Relaxed structures from a DFT study of CCCHCHCC adsorbed on Mo(110)

They can include metastable forms and reference structures, such as a clean host or a free molecule. Learned potentials proposed many of the starting structures, and made any amorphous part.

A slab (C6H2Mo64), relaxed in rev-vdW-DF2 with the first 32 atoms held:
72
Lattice="10.9074 0 0 -3.6358 10.2836 0 0 0 22.5" pbc="T T F"
Mo 0 0 6
Mo 2.727 0 6
Mo 5.454 0 6
Mo 8.181 0 6
Mo -0.909 2.571 6
Mo 1.818 2.571 6
Mo 4.545 2.571 6
Mo 7.272 2.571 6
Mo -1.818 5.142 6
Mo 0.909 5.142 6
Mo 3.636 5.142 6
Mo 6.363 5.142 6
Mo -2.727 7.713 6
Mo 0 7.713 6
Mo 2.727 7.713 6
Mo 5.454 7.713 6
Mo 0.909 1.285 8.226
Mo 3.636 1.285 8.226
Mo 6.363 1.285 8.226
Mo 9.089 1.285 8.226
Mo 0 3.856 8.226
Mo 2.727 3.856 8.226
Mo 5.454 3.856 8.226
Mo 8.181 3.856 8.226
Mo -0.909 6.427 8.226
Mo 1.818 6.427 8.226
Mo 4.545 6.427 8.226
Mo 7.272 6.427 8.226
Mo -1.818 8.998 8.226
Mo 0.909 8.998 8.226
Mo 3.636 8.998 8.226
Mo 6.363 8.998 8.226
Mo 4.533 2.546 10.433
Mo 0.92 5.166 10.434
Mo -2.708 7.731 10.434
Mo 4.525 10.264 10.433
Mo 2.718 0.005 10.477
Mo 10.895 0.003 10.489
Mo -0.899 2.564 10.456
Mo 1.81 2.581 10.488
Mo 7.258 2.551 10.454
Mo 3.643 5.131 10.489
Mo 6.353 5.149 10.457
Mo -1.805 5.161 10.455
Mo 0.006 7.721 10.466
Mo 2.735 7.707 10.477
Mo 5.466 7.709 10.489
Mo 1.812 10.276 10.466
Mo 3.645 1.292 12.607
Mo 6.341 1.255 12.6
Mo 9.061 1.289 12.644
Mo 5.466 3.83 12.644
Mo -0.013 3.881 12.646
Mo 2.726 3.856 12.593
Mo 8.181 3.857 12.56
Mo 1.809 6.42 12.608
Mo 7.299 6.423 12.646
Mo -0.887 6.458 12.6
Mo -1.821 8.987 12.608
Mo 0.909 8.998 12.606
Mo 3.639 9.009 12.607
Mo 6.362 8.997 12.593
Mo 0.948 1.256 12.755
Mo 4.504 6.455 12.755
C -0.399 2.208 13.975
C 5.851 5.502 13.975
C 9.367 3.012 14.229
C 6.99 4.694 14.229
C 8.733 3.45 15.471
C 7.614 4.242 15.47
H 9.171 3.132 16.422
H 7.167 4.549 16.422

A slab (C6H2Mo64), relaxed in rev-vdW-DF2 with the first 32 atoms held:
72
Lattice="10.9074 0 0 -3.6358 10.2836 0 0 0 22.5" pbc="T T F"
Mo 0 0 6
Mo 2.727 0 6
Mo 5.454 0 6
Mo 8.181 0 6
Mo -0.909 2.571 6
Mo 1.818 2.571 6
Mo 4.545 2.571 6
Mo 7.272 2.571 6
Mo -1.818 5.142 6
Mo 0.909 5.142 6
Mo 3.636 5.142 6
Mo 6.363 5.142 6
Mo -2.727 7.713 6
Mo 0 7.713 6
Mo 2.727 7.713 6
Mo 5.454 7.713 6
Mo 0.909 1.285 8.226
Mo 3.636 1.285 8.226
Mo 6.363 1.285 8.226
Mo 9.089 1.285 8.226
Mo 0 3.856 8.226
Mo 2.727 3.856 8.226
Mo 5.454 3.856 8.226
Mo 8.181 3.856 8.226
Mo -0.909 6.427 8.226
Mo 1.818 6.427 8.226
Mo 4.545 6.427 8.226
Mo 7.272 6.427 8.226
Mo -1.818 8.998 8.226
Mo 0.909 8.998 8.226
Mo 3.636 8.998 8.226
Mo 6.363 8.998 8.226
Mo -0.905 2.577 10.449
Mo 4.522 2.553 10.422
Mo -2.712 7.724 10.444
Mo 2.727 7.695 10.442
Mo -3.623 10.273 10.445
Mo 1.818 10.256 10.45
Mo 2.726 0 10.457
Mo 1.818 2.577 10.458
Mo 7.257 2.578 10.488
Mo 0.903 5.141 10.46
Mo 3.638 5.146 10.47
Mo 6.367 5.14 10.481
Mo 9.076 5.15 10.486
Mo -0.004 7.708 10.475
Mo 5.449 7.717 10.499
Mo 4.533 10.282 10.467
Mo 9.225 1.221 12.585
Mo 0.951 1.284 12.606
Mo 3.638 1.326 12.598
Mo 6.242 1.378 12.638
Mo 0.027 3.863 12.608
Mo 2.704 3.879 12.6
Mo 5.369 3.919 12.637
Mo -0.871 6.412 12.6
Mo 1.838 6.469 12.611
Mo 7.285 6.452 12.645
Mo -1.836 8.986 12.602
Mo 0.912 9.029 12.576
Mo 6.442 8.965 12.62
Mo 4.464 6.533 12.734
Mo 3.677 9.123 12.735
Mo 8.23 3.775 12.78
C 7.732 0.43 13.963
C 5.776 5.609 13.984
C 7.681 1.817 14.183
C 6.757 4.653 14.2
C 8.194 2.821 15.067
C 7.729 4.149 15.116
H 9.028 2.551 15.725
H 8.232 4.845 15.796
